Relaxed structures: amorphous SiO2/HfO2 with an oxide layer of 75% Sr and 25% Yb

Each slab has the added oxide between SiO2 below and HfO2 above. Learned potentials melted, quenched and relaxed it. DFT then relaxed only its middle, for up to 12 steps.

A slab (Hf24O105Si24Sr6Yb2), relaxed in r2SCAN:
161
Lattice="10.5 0 0 0 10.5 0 0 0 29" pbc="T T F"
O 7.79 6.24 5.208
O 10.41 6.859 5.199
O 4.939 6.402 5.26
O 6.233 4.165 5.434
O 9.533 4.225 5.539
O 2.525 7.428 5.583
O 0.733 9.463 5.57
O 2.498 0.951 5.748
O 7.831 2.153 5.83
Si 6.339 5.727 5.764
Si 9.263 5.832 5.791
O 10.414 1.648 5.855
Si 0.988 7.881 5.919
O 5.089 1.95 5.992
Si 1.001 0.464 6.196
Si 6.422 2.822 6.301
Si 9.294 2.764 6.264
Si 3.802 6.824 6.375
Si 3.625 1.691 6.66
O 2.949 3.075 7.147
O 4.55 7.909 7.34
O 3.467 5.588 7.409
O 6.349 5.993 7.37
O 9.305 6.053 7.415
O 0.857 7.606 7.521
O 0.977 0.293 7.802
O 1.061 4.887 7.758
O 7.126 8.416 7.845
O 3.947 0.714 7.893
O 9.174 3.035 7.888
O 6.599 3.22 7.888
Si 2.572 4.368 8.021
Si 5.906 7.375 8.075
Si 0.24 6.236 8.151
O 9.079 9.995 8.534
O 6.504 0.295 8.638
Si 7.905 3.385 8.865
Si 7.565 9.588 8.864
Si 0.133 10.268 9.101
Si 4.917 0.486 9.178
O 2.912 4.491 9.617
O 7.997 4.819 9.592
O 10.393 6.259 9.728
O 5.635 7.098 9.668
O 4.429 9.48 9.776
O 0.673 9.024 9.88
O 7.788 2.238 10.018
O 0.183 1.061 10.185
O 4.76 1.546 10.335
O 7.544 9.087 10.421
Si 9.243 5.373 10.503
Si 4.573 8.078 10.489
O 3.322 7.081 10.767
Si 3.224 5.389 10.968
O 10.004 4.158 11.199
Si 7.611 1.837 11.548
O 8.521 6.376 11.514
O 4.66 4.942 11.587
Si 0.091 1.031 11.788
Sr 0.199 7.947 11.839
Yb 6.478 6.046 11.882
O 5.518 8.315 11.873
Si 6.923 9.316 11.897
O 6.728 0.475 12.01
O 2.023 5.146 12.002
O 9.047 1.486 12.196
O 6.991 3.158 12.31
Sr 4.416 2.404 12.449
O 1.033 2.189 12.614
O 0.298 10.196 12.614
Hf 0.408 4.33 12.956
O 7.787 8.684 13.069
O 0.053 6.137 13.75
Si 7.561 3.781 13.81
O 9.165 3.832 13.815
O 6.94 5.323 13.806
Si 1.567 1.964 14.249
Sr 8.975 0.04 14.297
O 2.991 1.299 14.318
O 1.696 3.609 14.562
O 6.964 2.776 14.876
O 0.259 1.536 15.105
Si 0.45 6.68 15.222
O 10.498 8.263 15.196
Sr 7.837 7.375 15.327
O 1.955 6.174 15.566
O 7.201 9.738 15.717
Hf 2.44 4.428 16.405
O 10.036 6.196 16.513
O 4.316 4.444 16.935
Sr 7.187 3.211 17.146
Hf 0.034 1.705 17.155
O 0.851 10.454 17.153
Sr 3.285 0.033 17.274
O 1.879 2.598 17.32
Yb 0.158 8.579 17.341
O 9.596 3.526 17.36
Hf 6.983 10.106 17.544
O 5.766 1.284 17.742
O 2.196 8.245 17.842
O 8.447 8.512 17.798
O 8.686 0.885 17.86
O 5.281 9.133 17.913
O 1.795 4.96 18.205
Hf 10.153 5.102 18.427
O 5.967 6.467 18.561
Hf 4.706 4.992 18.805
O 8.437 5.754 19.11
O 0.125 7.102 19.174
O 0.249 1.657 19.297
O 6.083 3.632 19.329
O 3.372 1.425 19.356
Hf 1.904 2.877 19.451
Hf 5.189 8.019 19.515
Hf 2.102 7.525 19.6
Hf 8.644 7.633 19.584
Hf 5.326 1.815 19.655
O 3.724 6.483 19.729
Hf 9.07 0.787 19.905
O 7.08 0.921 20.03
O 9.971 9.471 20
O 3.527 3.896 20.117
O 0.21 4.092 20.087
O 6.995 8.769 20.101
O 3.443 9.012 20.119
O 1.74 2.585 21.697
O 5.238 2.583 21.697
O 8.739 2.584 21.698
O 1.737 7.834 21.699
O 5.239 7.834 21.701
O 8.739 7.834 21.701
O 1.742 5.109 21.89
O 5.239 5.109 21.894
O 8.74 5.107 21.897
O 1.74 10.359 21.893
O 5.242 10.359 21.893
O 8.739 10.358 21.898
Hf 3.49 3.995 22.182
Hf 6.988 3.996 22.182
Hf 10.491 3.995 22.181
Hf 3.489 9.246 22.182
Hf 6.989 9.245 22.187
Hf 10.49 9.245 22.185
Hf 1.741 1.331 23.28
Hf 5.24 1.33 23.281
Hf 8.739 1.33 23.282
Hf 1.741 6.579 23.281
Hf 5.239 6.58 23.283
Hf 8.741 6.58 23.283
O 3.491 0.183 23.707
O 6.989 0.183 23.712
O 10.49 0.182 23.708
O 3.489 2.623 23.654
O 6.986 2.622 23.653
O 10.49 2.622 23.651
O 3.49 5.432 23.709
O 6.988 5.433 23.707
O 10.493 5.43 23.706
O 3.486 7.873 23.652
O 6.989 7.872 23.658
O 10.49 7.87 23.655

A slab (Hf24O105Si24Sr6Yb2), relaxed in r2SCAN:
161
Lattice="10.5 0 0 0 10.5 0 0 0 29" pbc="T T F"
O 7.074 5.351 5.208
O 8.519 3.264 5.279
O 4.987 6.878 5.368
O 9.658 9.838 5.4
O 0.181 1.954 5.548
O 5.812 2.971 5.647
O 0.359 4.674 5.56
O 2.232 6.563 5.638
O 10.15 7.222 5.571
O 7.643 7.976 5.649
O 3.707 4.437 5.683
Si 7.146 3.866 5.877
Si 6.57 6.749 5.859
Si 9.993 3.36 5.971
Si 3.713 6.039 6.031
Si 0.732 6.16 6.14
Si 9.18 8.419 6.076
Si 0.029 0.477 6.199
O 3.584 1.677 6.291
Si 4.358 3.107 6.38
O 1.559 10.446 6.408
Si 2.772 0.63 7.25
O 6.54 6.491 7.447
O 7.267 3.893 7.502
O 9.779 0.637 7.644
O 9.819 3.483 7.582
O 3.912 6.239 7.635
O 9.44 8.628 7.695
O 0.684 6.24 7.77
O 3.672 9.899 7.851
O 4.418 3.445 7.951
O 2.139 1.494 8.478
Si 8.556 4.02 8.456
Si 5.299 6.483 8.459
Si 9.726 9.904 8.72
O 8.817 5.601 8.779
O 5.118 7.944 9.033
Si 10.224 6.447 9.096
Si 4.315 9.318 9.239
Si 4.616 3.961 9.439
O 5.633 5.247 9.468
O 8.299 10.029 9.614
O 0.472 10.352 9.716
O 10.091 7.901 9.762
O 5.546 10.265 9.84
Si 1.392 1.242 9.889
O 8.485 3.32 9.939
O 0.396 2.484 10.13
O 3.349 4.632 10.221
O 0.6 5.67 10.276
O 5.106 2.727 10.401
O 3.248 9.129 10.416
Si 6.981 9.784 10.519
Si 9.667 2.954 11.016
O 2.363 1.115 11.119
O 6.742 8.274 11.131
Sr 1.015 8.608 11.437
Si 3.625 5.328 11.67
O 4.438 6.734 11.716
O 7.047 0.279 11.82
Si 0.563 5.467 11.875
O 9.154 1.792 12.031
Si 5.181 2.785 12.016
O 10.121 4.13 12.072
Yb 3.74 10.373 12.117
Si 5.716 7.671 12.285
O 6.807 2.854 12.42
O 4.708 4.309 12.427
O 2.161 5.317 12.368
Si 7.722 1.446 12.685
O 0.006 6.684 12.745
O 4.566 1.666 12.958
O 5.086 8.92 13.072
O 6.58 6.738 13.315
O 2.133 9.852 13.345
Yb 6.779 4.702 13.655
O 7.696 1.196 14.254
Sr 9.606 6.963 14.937
O 5.431 3.874 14.956
O 8.374 4.692 15.019
O 0.07 0.509 15.183
Hf 1.729 9.873 15.206
Sr 5.994 8.51 15.431
O 8.393 8.969 15.355
Sr 4.93 1.552 15.555
O 1.231 7.964 15.684
O 3.627 9.155 15.73
Hf 8.673 0.291 15.883
Sr 1.002 2.667 15.95
O 4.467 6.572 15.853
Si 8.44 4.061 16.532
O 2.46 0.781 16.595
O 2.759 4.28 16.649
Hf 4.824 4.763 16.558
Hf 2.93 7.558 16.62
O 9.165 2.605 16.659
O 6.692 0.456 16.766
O 6.946 4.017 17.154
O 9.424 5.142 17.338
O 9.482 10.321 17.727
O 4.598 3.125 17.825
O 6.009 8.72 18.081
O 2.54 8.861 18.182
O 5.677 5.769 18.265
O 2.754 6.197 18.302
Hf 2.441 0.416 18.611
O 1.648 2.312 18.609
Hf 6.267 0.185 18.687
Hf 2.658 4.066 18.676
O 7.042 2.017 19.111
Hf 6.131 3.74 19.096
O 4.311 0.361 19.193
Sr 9.551 2.119 19.244
Hf 9.583 5.828 19.227
O 0.344 7.45 19.238
O 8.259 7.402 19.182
Hf 9.55 9.071 19.2
Hf 6.119 7.288 19.37
O 0.774 4.692 19.705
Hf 2.451 7.52 19.696
O 7.936 4.65 19.785
O 7.821 9.949 19.83
O 0.814 10.083 19.778
O 4.255 4.343 19.895
O 4.333 7.837 20.071
O 2.555 0.857 21.403
O 6.06 0.854 21.403
O 9.558 0.857 21.406
O 2.555 6.108 21.405
O 6.06 6.104 21.4
O 9.561 6.105 21.4
O 2.558 3.578 21.6
O 6.058 3.577 21.593
O 9.559 3.577 21.602
O 2.557 8.83 21.602
O 6.059 8.826 21.596
O 9.557 8.828 21.597
Hf 0.809 4.694 21.889
Hf 4.308 4.692 21.884
Hf 7.809 4.691 21.883
Hf 0.806 9.944 21.889
Hf 4.309 9.942 21.885
Hf 7.809 9.944 21.887
Hf 2.558 2.106 22.989
Hf 6.058 2.106 22.986
Hf 9.558 2.106 22.992
Hf 2.557 7.356 22.99
Hf 6.059 7.354 22.986
Hf 9.557 7.355 22.986
O 0.808 0.811 23.364
O 4.308 0.809 23.358
O 7.809 0.811 23.362
O 0.809 3.254 23.416
O 4.309 3.251 23.411
O 7.804 3.254 23.413
O 0.806 6.061 23.363
O 4.31 6.059 23.359
O 7.809 6.06 23.356
O 0.805 8.504 23.414
O 4.309 8.501 23.413
O 7.807 8.502 23.413

A slab (Hf24O105Si24Sr6Yb2), relaxed in r2SCAN:
161
Lattice="10.5 0 0 0 10.5 0 0 0 29" pbc="T T F"
O 1.726 0.815 5.251
O 8.563 4.352 5.305
O 8.873 7.211 5.385
O 9.904 9.843 5.372
O 4.494 1.259 5.45
O 7.326 1.817 5.575
O 9.898 2.016 5.609
O 2.766 3.223 5.633
Si 0.227 0.651 5.913
Si 2.967 1.622 5.943
O 5.592 3.574 5.856
O 6.58 5.995 5.914
Si 8.563 2.838 5.991
Si 8.208 5.837 5.961
Si 5.797 2.002 6.118
O 1.761 5.754 6.137
Si 9.53 8.482 6.2
Si 2.728 4.519 6.586
Si 5.654 4.928 6.722
O 4.114 5.325 6.848
O 0.451 7.987 6.754
Si 1.43 6.865 7.288
O 8.553 8.902 7.413
O 0.432 0.506 7.529
O 2.876 1.287 7.538
O 8.64 5.703 7.532
O 8.455 3.114 7.604
O 5.712 1.647 7.689
O 2.737 7.598 7.919
O 2.188 3.916 8.001
O 6.353 4.644 8.168
O 4.376 9.721 8.218
Si 7.969 4.474 8.379
Si 1.719 0.686 8.513
O 0.811 6.047 8.54
Si 5.362 0.434 8.772
O 6.681 10.021 8.831
Si 3.303 8.739 8.905
Si 8.082 9.222 8.911
Si 1.535 4.818 9.218
O 2.032 9.719 9.168
O 7.911 7.822 9.726
O 9.122 10.134 9.809
O 1.544 1.492 9.872
O 8.101 4.309 9.941
O 5.004 1.115 10.149
O 0.647 3.804 10.119
O 3.85 7.978 10.232
O 2.344 5.573 10.425
Si 1.52 2.638 10.944
Sr 6.259 2.873 11.083
O 3.037 3.256 11.247
Si 7.584 7.839 11.302
Si 8.918 0.074 11.38
Si 4.461 7.323 11.603
O 6.035 7.636 11.596
O 8.318 1.522 11.716
Si 3.078 4.845 11.674
O 4.498 5.608 11.679
Sr 9.362 4.154 11.816
O 7.879 9.35 11.919
O 8.534 6.726 12.042
O 0.707 2.444 12.282
O 10.288 10.409 12.265
O 3.638 7.806 12.864
O 2.278 4.898 13.106
Sr 1.382 8.591 13.056
O 7.162 3.953 13.331
Si 8.61 6.891 13.729
Hf 10.424 1.238 13.832
O 9.55 8.167 13.935
O 9.243 5.423 14.191
O 7.088 7.064 14.196
Sr 7.195 9.475 14.388
Si 2.599 4.033 14.492
Si 8.196 4.1 14.509
O 9.395 2.987 14.559
O 1.201 0.046 14.731
O 4.112 3.677 14.688
O 1.511 2.882 14.871
O 9.044 0.344 14.956
Sr 5.5 5.614 15.276
O 0.984 7.513 15.441
O 2.168 5.148 15.734
Yb 10.204 9.248 15.861
O 7.688 4.39 16.015
Yb 0.058 3.945 16.18
Si 2.079 6.722 16.23
O 8.341 8.239 16.237
O 3.391 7.664 16.421
Sr 2.607 1.19 16.7
O 9.83 5.534 17.488
O 1.293 9.676 17.642
O 9.363 2.713 17.684
O 1.379 3.193 17.729
O 4.538 5.537 17.665
O 1.803 6.422 17.89
O 6.767 9.915 17.909
O 9.295 10.048 17.874
O 6.854 2.796 17.995
O 7.096 6.348 18.019
Hf 8.068 4.527 18.075
Hf 8.006 8.225 18.077
O 3.97 2.676 18.201
Hf 2.826 8.472 18.23
Hf 8.039 1.123 18.292
O 3.928 10.153 18.275
Hf 3.008 4.42 18.36
O 9.623 7.89 19.227
Hf 0.163 6.151 19.28
Hf 5.484 6.216 19.345
Hf 0.164 2.787 19.392
Hf 5.471 2.943 19.441
O 4.338 7.894 19.408
Hf 5.465 9.693 19.426
Hf 0.202 9.898 19.374
O 9.446 4.509 19.676
O 1.366 1.082 19.801
O 6.463 1.068 19.842
O 9.308 1.175 19.779
O 6.77 4.553 19.822
O 1.526 4.577 19.855
O 4.231 4.597 19.935
O 6.76 8.116 19.87
O 1.56 8.235 19.853
O 0.31 2.825 21.507
O 5.56 2.825 21.513
O 0.308 6.327 21.508
O 5.558 6.328 21.513
O 0.308 9.825 21.508
O 5.557 9.826 21.514
O 2.839 2.826 21.706
O 8.087 2.827 21.71
O 2.837 6.326 21.707
O 8.085 6.329 21.711
O 2.836 9.826 21.707
O 8.085 9.827 21.711
Hf 1.725 1.077 21.991
Hf 6.974 1.077 21.999
Hf 1.726 4.574 21.992
Hf 6.976 4.577 21.997
Hf 1.724 8.076 21.992
Hf 6.972 8.078 22
Hf 4.311 2.825 23.097
Hf 9.563 2.826 23.095
Hf 4.308 6.325 23.097
Hf 9.561 6.327 23.095
Hf 4.308 9.826 23.098
Hf 9.561 9.826 23.095
O 0.356 1.077 23.462
O 3.163 1.077 23.52
O 5.605 1.076 23.47
O 8.416 1.077 23.523
O 0.357 4.574 23.462
O 3.164 4.576 23.521
O 5.605 4.575 23.467
O 8.417 4.579 23.522
O 0.356 8.077 23.465
O 3.163 8.076 23.519
O 5.604 8.076 23.472
O 8.416 8.078 23.524

A slab (Hf24O105Si24Sr6Yb2), relaxed in r2SCAN:
161
Lattice="10.5 0 0 0 10.5 0 0 0 29" pbc="T T F"
O 9.453 1.031 5.275
O 2.692 1.472 5.287
O 0.976 9.902 5.267
O 3.265 4.152 5.51
O 4.354 6.725 5.533
O 9.105 8.671 5.473
O 3.424 9.337 5.46
O 8.498 3.562 5.656
Si 9.963 10.041 5.786
O 0.69 3.065 5.905
O 5.934 4.643 5.945
Si 2.359 10.477 5.882
Si 2.338 2.895 6.037
O 8.193 6.123 6
Si 9.647 2.476 6.07
Si 4.397 5.188 6.148
Si 4.208 8.184 6.28
Si 7.524 4.675 6.385
Si 8.807 7.499 6.607
O 5.645 8.907 6.558
O 9.979 10.101 7.408
O 2.252 0.192 7.514
O 10.143 7.243 7.47
O 9.347 2.107 7.633
O 2.799 2.696 7.594
O 3.351 7.867 7.633
O 3.961 5.355 7.716
O 7.769 8.031 7.713
Si 6.704 9.219 7.743
O 7.481 0.161 7.76
O 7.533 4.379 7.971
Si 9.003 0.622 8.19
Si 2.952 1.328 8.459
Si 3.072 6.487 8.468
O 1.5 6.109 8.602
O 4.458 0.77 8.722
Si 10.466 6.465 8.868
O 9.573 5.184 9.226
O 5.915 9.164 9.156
Si 8.105 4.502 9.481
O 1.974 1.482 9.716
O 9.233 0.587 9.777
O 3.671 6.766 9.926
Si 5.09 10.31 9.941
O 8.184 3.002 10.05
O 10.42 7.46 10.146
Sr 1.564 9.455 10.385
O 7.22 5.34 10.533
Si 9.014 1.862 10.813
O 3.888 9.815 10.861
O 6.023 0.661 10.988
O 10.457 2.442 11.137
Si 1.518 2.113 11.198
O 2.215 3.543 11.397
Si 4.196 6.574 11.45
O 5.708 7.128 11.647
O 4.274 5.002 11.848
Si 10.015 7.525 11.775
Si 7.064 6.213 11.939
O 8.522 6.979 11.986
O 1.909 0.843 12.088
O 8.285 1.353 12.132
O 10.473 8.993 12.131
Si 7.012 0.352 12.342
O 3.002 7.288 12.319
Si 3.192 4.054 12.614
O 7.382 9.354 12.593
Yb 4.045 0.665 12.688
O 0.453 6.472 12.654
O 3.742 2.71 13.261
O 6.912 5.532 13.38
Si 1.941 6.655 13.42
O 6.078 0.873 13.581
O 2.407 5.086 13.636
Sr 0.787 10.223 14.035
O 3.484 9.976 14.213
O 0.669 2.027 14.303
Sr 9.294 5.723 14.689
O 1.682 7.623 14.674
Sr 6.274 8.934 14.693
O 8.831 3.346 14.934
O 4.418 7.328 15.131
Yb 5.73 5.737 15.327
Si 10.254 2.743 15.383
Sr 6.715 2.422 15.462
O 4.932 3.889 15.526
Sr 2.999 2.543 15.695
O 7.439 7.13 15.746
Hf 3.211 8.774 15.825
O 0.626 4.004 16.006
O 1.8 10.351 16.256
O 4.876 9.532 16.732
O 10.145 1.819 16.788
O 9.621 6.364 17.002
O 6.471 5.457 17.5
O 7.218 1.471 17.654
Hf 7.826 6.979 17.711
O 2.361 8.236 17.683
Hf 0.732 0.375 17.825
O 4.539 1.62 17.818
O 10.196 9.173 17.779
O 1.919 2.155 17.945
Hf 0.51 3.659 18.013
O 1.454 5.466 17.971
O 7.395 8.982 17.96
Hf 5.835 0.066 18.147
Hf 0.446 7.311 18.129
O 9.276 3.591 18.799
O 9.628 0.657 19.298
Hf 3.337 1.855 19.322
Hf 8.124 2.098 19.317
O 4.116 3.955 19.253
Hf 5.807 5.242 19.327
O 4.19 6.774 19.32
O 9.334 7.442 19.309
Hf 3.244 8.66 19.444
Hf 8.705 9.361 19.44
Hf 2.718 5.366 19.486
O 1.904 0.045 19.569
O 4.419 10.27 19.562
O 6.831 6.868 19.763
O 7.077 0.17 19.901
O 6.762 3.557 19.905
O 1.594 3.658 19.89
O 1.641 7.222 19.912
O 2.915 1.868 21.506
O 8.166 1.868 21.507
O 2.915 5.362 21.504
O 8.164 5.364 21.509
O 2.913 8.867 21.501
O 8.162 8.866 21.506
O 0.387 1.871 21.702
O 5.637 1.863 21.695
O 0.385 5.366 21.7
O 5.636 5.36 21.7
O 0.385 8.867 21.702
O 5.635 8.862 21.698
Hf 1.501 0.118 21.988
Hf 6.752 0.113 21.988
Hf 1.504 3.619 21.99
Hf 6.754 3.612 21.988
Hf 1.499 7.116 21.985
Hf 6.75 7.112 21.989
Hf 4.169 1.862 23.089
Hf 9.418 1.867 23.093
Hf 4.166 5.36 23.089
Hf 9.417 5.364 23.093
Hf 4.163 8.861 23.087
Hf 9.414 8.865 23.092
O 0.062 0.117 23.513
O 2.871 0.113 23.461
O 5.313 0.112 23.511
O 8.12 0.116 23.464
O 0.066 3.618 23.518
O 2.874 3.616 23.465
O 5.316 3.609 23.514
O 8.123 3.616 23.465
O 0.062 7.114 23.514
O 2.869 7.117 23.457
O 5.311 7.11 23.513
O 8.119 7.119 23.464

A slab (Hf24O105Si24Sr6Yb2), relaxed in r2SCAN:
161
Lattice="10.5 0 0 0 10.5 0 0 0 29" pbc="T T F"
O 9.097 1.572 5.263
O 8.231 4.339 5.351
O 7.171 6.848 5.353
O 8.261 9.441 5.408
O 0.413 10.182 5.652
Si 9.341 0.075 5.914
O 5.529 4.785 6.023
Si 7.1 5.345 6.033
Si 7.196 8.347 6.04
O 3.192 10.084 6.004
Si 8.939 3.014 6.054
O 5.653 8.899 6.058
O 5.599 0.946 6.237
O 2.897 3.779 6.476
O 10.487 3.394 6.565
Si 4.717 10.113 6.623
Si 1.708 10.411 6.635
O 1.726 1.472 7.074
O 7.702 2.66 7.078
Si 1.526 3.075 7.139
Si 4.393 4.19 7.081
Si 6.295 1.896 7.375
O 9.164 0.213 7.531
O 7.541 5.536 7.593
O 7.702 8.119 7.57
O 5.116 2.912 7.777
O 1.435 9.415 7.892
O 4.487 10.1 8.233
O 4.138 5.215 8.314
Si 7.386 6.855 8.536
O 6.744 0.899 8.567
O 1.603 3.578 8.672
Si 8.28 0.438 8.852
O 5.848 6.997 9.035
Si 1.246 9.261 9.476
O 8.939 1.789 9.556
Si 4.808 5.856 9.625
O 8.572 6.773 9.605
Si 3.961 10.326 9.767
O 0.425 5.404 9.921
O 8.304 9.739 9.87
O 3.007 1.212 10.044
O 0.416 7.989 9.97
O 2.772 9.159 10.074
O 0.645 0.094 10.187
Si 1.35 4.116 10.161
Si 10.037 6.694 10.276
O 5.614 4.681 10.442
O 3.763 6.62 10.489
O 0.581 2.634 10.742
O 8.825 4.058 10.811
Si 1.583 1.22 10.871
Si 9.295 2.493 10.92
O 4.955 10.095 10.983
O 2.4 4.271 11.342
O 9.508 6.513 11.816
Sr 7.481 8.773 11.756
Si 8.66 5.104 12.032
Yb 3.567 8.03 11.972
Si 5.832 4.503 12.055
O 8.996 1.896 12.349
O 7.111 5.609 12.306
O 1.817 1.035 12.429
O 6.386 3.074 12.564
O 4.468 4.862 12.812
Si 2.809 4.966 12.874
O 2.386 6.528 12.878
O 5.423 8.226 12.973
Sr 4.87 0.928 13.103
O 9.194 4.486 13.393
O 2.735 9.33 13.471
Si 2.002 0.196 13.87
O 8.438 9.87 13.86
Hf 7.998 2.693 14.03
O 2.208 4.184 14.112
O 10.075 7.79 14.482
O 0.538 10.342 14.493
Si 5.457 7.952 14.59
Yb 8.492 6.205 14.701
Si 9.742 9.353 14.681
O 2.923 1.161 14.757
O 6.681 1.269 14.759
O 7.067 7.795 14.965
O 7.345 4.248 15.133
O 4.444 6.842 15.062
Sr 2.068 7.446 15.269
O 5.245 9.452 15.3
O 9.17 2.45 15.624
Hf 7.158 10.006 15.624
Sr 1.238 2.764 15.888
O 9.169 9.557 16.235
O 9.318 5.497 16.384
Sr 4.746 2.012 16.663
Hf 8.315 3.757 16.909
Sr 4.618 5.66 17.224
O 6.547 0.069 17.459
O 6.281 3.849 17.472
O 3.4 7.88 17.518
O 1.14 0.121 17.645
O 3.031 3.439 17.561
O 0.849 7.454 17.637
O 6.114 7.598 17.734
O 0.374 4.11 17.852
Hf 10.242 9.3 18.084
O 3.877 0.468 18.161
Hf 10.07 5.969 18.239
Hf 4.778 9.16 18.189
O 8.147 2.445 18.553
O 8.972 7.68 18.65
O 8.286 5.154 18.763
Hf 1.948 3.976 19.121
O 9.064 10.387 19.131
O 3.172 5.65 19.171
Hf 2.235 0.299 19.301
Hf 7.337 0.629 19.283
Hf 7.173 7.278 19.322
Hf 2.32 7.423 19.262
Hf 6.831 3.841 19.412
O 1.426 2.106 19.775
O 6.012 5.664 19.846
O 0.756 5.768 19.839
O 3.527 9.019 19.752
O 0.939 9.119 19.784
O 6.294 9.187 19.763
O 5.959 2.094 19.882
O 2.08 0.396 21.463
O 7.332 0.404 21.47
O 2.083 3.9 21.464
O 7.333 3.894 21.47
O 2.082 7.398 21.468
O 7.332 7.398 21.469
O 4.804 0.399 21.659
O 10.053 0.398 21.659
O 4.805 3.897 21.663
O 10.055 3.899 21.661
O 4.806 7.398 21.663
O 10.053 7.399 21.662
Hf 0.669 2.149 21.945
Hf 0.67 9.149 21.949
Hf 5.922 2.148 21.955
Hf 0.67 5.649 21.951
Hf 5.919 5.647 21.953
Hf 5.919 9.15 21.95
Hf 3.333 0.397 23.048
Hf 8.585 0.398 23.053
Hf 3.333 3.896 23.051
Hf 8.585 3.897 23.054
Hf 3.334 7.397 23.052
Hf 8.584 7.398 23.053
O 2.039 2.149 23.418
O 7.29 2.151 23.433
O 2.039 5.649 23.426
O 7.29 5.649 23.425
O 2.039 9.152 23.423
O 7.289 9.152 23.423
O 4.48 2.146 23.477
O 9.733 2.147 23.474
O 4.481 5.647 23.477
O 9.731 5.648 23.477
O 4.48 9.148 23.474
O 9.731 9.148 23.477

A slab (Hf24O105Si24Sr6Yb2), relaxed in r2SCAN:
161
Lattice="10.5 0 0 0 10.5 0 0 0 29" pbc="T T F"
O 8.393 4.509 5.118
O 8.244 7.063 5.108
O 7.973 9.884 5.193
O 0.347 5.81 5.329
O 7.394 2.097 5.46
O 5.726 4.216 5.593
O 3.001 4.612 5.622
Si 9.213 5.822 5.644
O 9.852 1.128 5.796
Si 7.237 3.66 5.897
Si 8.273 8.459 5.95
Si 8.248 0.815 5.969
O 0.649 3.451 6.04
Si 1.443 4.853 6.133
O 4.195 2.248 6.229
Si 4.308 3.884 6.316
O 9.821 8.393 6.386
Si 0.405 1.994 6.677
O 1.873 1.411 6.927
O 1.326 9.439 7.196
Si 3.43 1.327 7.317
O 9.158 5.789 7.271
O 7.431 8.527 7.365
O 3.8 10.243 7.421
O 7.784 0.582 7.523
O 7.485 3.846 7.51
O 1.698 5.361 7.663
Si 0.031 8.687 7.789
O 4.382 4.26 7.92
O 3.086 7.684 7.984
Si 2.68 9.255 8.044
O 10.147 2.132 8.072
Si 8.338 4.94 8.368
Si 7.905 9.722 8.403
Si 1.965 6.646 8.602
O 0.535 7.417 8.659
O 9.495 9.501 8.733
O 3.798 1.893 8.789
O 1.81 3.417 9.093
Si 3.462 3.461 9.108
Si 0.211 3.083 9.308
O 9.569 4.253 9.274
O 7.514 5.812 9.463
O 2.392 9.568 9.643
O 7.035 10.134 9.677
O 2.364 5.92 9.961
O 4.085 3.689 10.568
O 0.242 2.283 10.721
O 4.713 9.924 10.784
Si 6.132 0.14 10.931
Si 7.602 6.344 11.018
O 5.839 1.737 11.106
O 7.878 7.967 11.069
Si 3.269 9.294 11.062
O 3.505 7.695 11.27
Sr 0.162 9.778 11.299
Si 2.284 6.628 11.428
O 0.845 7.346 11.627
Si 4.618 2.662 11.724
O 6.176 6.117 11.808
O 8.697 5.633 11.928
O 6.92 10.146 12.244
O 3.381 1.796 12.313
Si 10.379 2.357 12.34
O 2.369 9.746 12.279
O 8.987 1.592 12.472
Si 7.772 8.78 12.511
O 2.267 5.519 12.602
O 5.182 3.537 12.937
O 10.39 3.8 13.002
Yb 0.011 5.908 13.047
O 0.932 1.333 13.141
Sr 7.631 3.601 13.112
O 9.215 9.077 13.095
Si 5.942 6.633 13.362
O 6.862 7.952 13.569
Si 2.492 1.542 13.668
O 4.403 6.776 13.731
Yb 3.74 4.719 13.984
O 6.545 5.54 14.423
O 2.467 2.956 14.536
Sr 2.743 8.402 14.501
O 2.99 0.42 14.688
Sr 9.117 0.49 14.663
O 0.708 6.869 14.815
O 8.091 2.569 15.166
O 9.023 5.38 15.742
O 3.63 4.813 16.069
O 5.14 9.402 16.217
Hf 7.085 6.027 16.319
Hf 8.998 3.38 16.627
Hf 0.191 6.298 16.589
Hf 3.736 0.245 16.695
O 9.888 1.454 16.729
Hf 2.562 3.199 16.668
O 4.234 2.166 16.802
O 5.273 6.73 16.77
O 2.275 9.3 16.82
O 0.5 4.2 17.11
O 7.146 4.264 17.226
O 2.083 6.563 17.212
O 7.593 7.683 17.387
O 1.943 1.411 17.568
O 10.366 7.874 17.791
Hf 3.888 5.781 17.906
Hf 5.492 8.513 17.994
Hf 1.838 8.292 18.381
Hf 0.142 1.081 18.524
O 2.893 4.109 18.453
O 4.643 10.39 18.5
O 9.019 2.876 18.683
O 9.11 5.545 18.706
O 3.76 7.681 18.742
Sr 7.164 0.871 18.813
O 9.278 10.091 19.041
Hf 8.66 8.09 19.119
O 5.808 5.729 19.18
Hf 0.204 4.399 19.28
Hf 7.284 4.462 19.268
Sr 3.642 2.054 19.483
O 6.847 9.036 19.462
O 1.302 9.974 19.506
O 6.185 2.823 19.686
O 1.173 6.142 19.672
O 0.971 2.518 19.8
O 7.92 6.94 20.766
O 10.146 8.037 20.902
O 9.776 4.074 21.135
O 4.569 4.374 21.305
O 7.2 0.992 21.414
O 9.907 1.097 21.442
O 7.097 4.439 21.424
O 4.636 7.844 21.429
Hf 0.494 9.904 21.379
O 4.586 0.994 21.465
O 1.815 4.467 21.648
Hf 1.145 6.463 21.63
Hf 6.076 2.721 21.8
Hf 6.182 6.254 21.831
Hf 0.744 2.665 21.907
O 1.887 0.808 21.972
Hf 5.983 9.933 22.143
O 1.908 8.411 22.178
Hf 8.758 7.675 22.502
O 6.782 8.202 22.632
Hf 8.669 4.367 22.826
O 10.061 6.1 22.838
O 9.496 9.575 22.941
Hf 8.536 1.054 22.979
Hf 3.362 4.47 22.95
Hf 3.462 1.19 23.111
Hf 3.602 7.816 23.087
O 4.709 2.791 23.341
O 7.43 2.806 23.309
O 7.631 6.041 23.328
O 4.787 6.082 23.349
O 2.333 6.225 23.392
O 9.905 2.724 23.46
O 2.231 2.8 23.513
O 4.163 9.771 23.536
O 6.92 0.111 23.718
